Relaxed point defects in MoRu3 (P-6m2)

Each is one defect in a periodic cell, named by the atoms that it adds and removes. Nearby atoms may have rearranged, and its site needn't be the most stable one. Unless it was free, the lattice is the bulk crystal's, which may come from another functional.

As in place of one Mo atom (AsMo11Ru36), relaxed in r2SCAN:
48
Lattice="8.1855 4.7259 0 -8.1855 4.7259 0 27.285 0 8.6983" pbc="T T T"
As 0 0 0
Mo -4.056 2.342 0
Mo -1.324 2.347 0.005
Mo 4.056 2.342 0
Mo -5.491 4.699 0.005
Mo -2.729 4.726 0.023
Mo 0 4.769 0
Mo -1.371 7.132 0.005
Ru 5.47 1.577 2.209
Ru 8.189 1.581 2.243
Ru 1.368 3.924 2.195
Ru 4.103 3.949 2.195
Ru 12.27 3.949 2.209
Ru 2.714 6.305 2.195
Ru 5.46 6.295 2.243
Ru 10.908 6.301 2.243
Ru 6.816 8.652 2.209
Ru 6.815 3.933 2.287
Ru 9.557 3.936 2.287
Ru 8.184 6.309 2.287
Ru 9.561 2.37 4.349
Ru 12.276 2.368 4.339
Ru 17.724 2.37 4.349
Ru 13.643 4.726 4.349
Ru 16.367 4.721 4.339
Ru 19.1 4.726 4.306
Ru 12.284 7.088 4.339
Ru 13.643 9.439 4.349
Ru 15.009 2.368 4.36
Ru 8.186 4.726 4.392
Ru 10.918 4.721 4.36
Ru 15.001 7.088 4.36
Ru 17.728 3.936 6.412
Ru 20.47 3.933 6.412
Ru 19.101 6.309 6.412
Ru 19.096 1.581 6.455
Ru 21.815 1.577 6.489
Ru 15.015 3.949 6.489
Ru 23.182 3.949 6.503
Ru 25.917 3.924 6.503
Ru 16.378 6.301 6.455
Ru 21.825 6.295 6.455
Ru 24.571 6.305 6.503
Ru 20.469 8.652 6.489
Mo 28.609 2.347 8.693
Mo 30.014 4.726 8.676
Mo 32.776 4.699 8.693
Mo 28.656 7.132 8.693

As in place of one Ru atom (AsMo12Ru35), relaxed in r2SCAN:
48
Lattice="8.1855 4.7259 0 -8.1855 4.7259 0 27.285 0 8.6983" pbc="T T T"
Mo -5.426 4.704 0.001
Mo 5.422 4.71 0.001
Mo 0.004 4.764 0.001
Ru 5.457 1.575 2.232
Ru 8.184 1.58 2.229
Ru 4.089 3.934 2.229
Ru 6.796 3.908 2.214
Ru 9.574 3.913 2.212
Ru 12.284 3.937 2.229
Ru 1.374 3.972 2.212
Ru 2.729 6.301 2.207
Ru 5.423 6.293 2.212
Ru 10.953 6.294 2.214
Ru 6.808 8.701 2.214
As 8.186 6.301 2.283
Ru 9.553 2.36 4.347
Ru 12.274 2.362 4.347
Ru 5.451 4.725 4.346
Ru 10.918 4.721 4.346
Ru 16.373 4.732 4.346
Ru 19.101 4.73 4.347
Ru 14.997 2.367 4.374
Ru 17.744 2.37 4.374
Ru 8.187 4.715 4.374
Ru 13.636 4.728 4.356
Ru 12.284 7.093 4.356
Ru 15.008 7.082 4.356
Ru 19.105 1.576 6.478
Ru 21.828 1.575 6.473
Ru 15.003 3.943 6.478
Ru 17.747 3.938 6.489
Ru 20.463 3.941 6.472
Ru 23.19 3.933 6.478
Ru 25.915 3.928 6.489
Ru 16.374 6.3 6.472
Ru 19.1 6.301 6.458
Ru 21.822 6.312 6.489
Ru 24.557 6.301 6.455
Ru 20.461 8.662 6.472
Mo 23.201 2.351 8.693
Mo 25.921 2.37 8.678
Mo 28.655 2.359 8.678
Mo 19.093 4.723 8.678
Mo 24.572 4.729 8.692
Mo 29.999 4.724 8.693
Mo 23.187 7.074 8.692
Mo 25.911 7.101 8.692
Mo 28.655 7.102 8.693
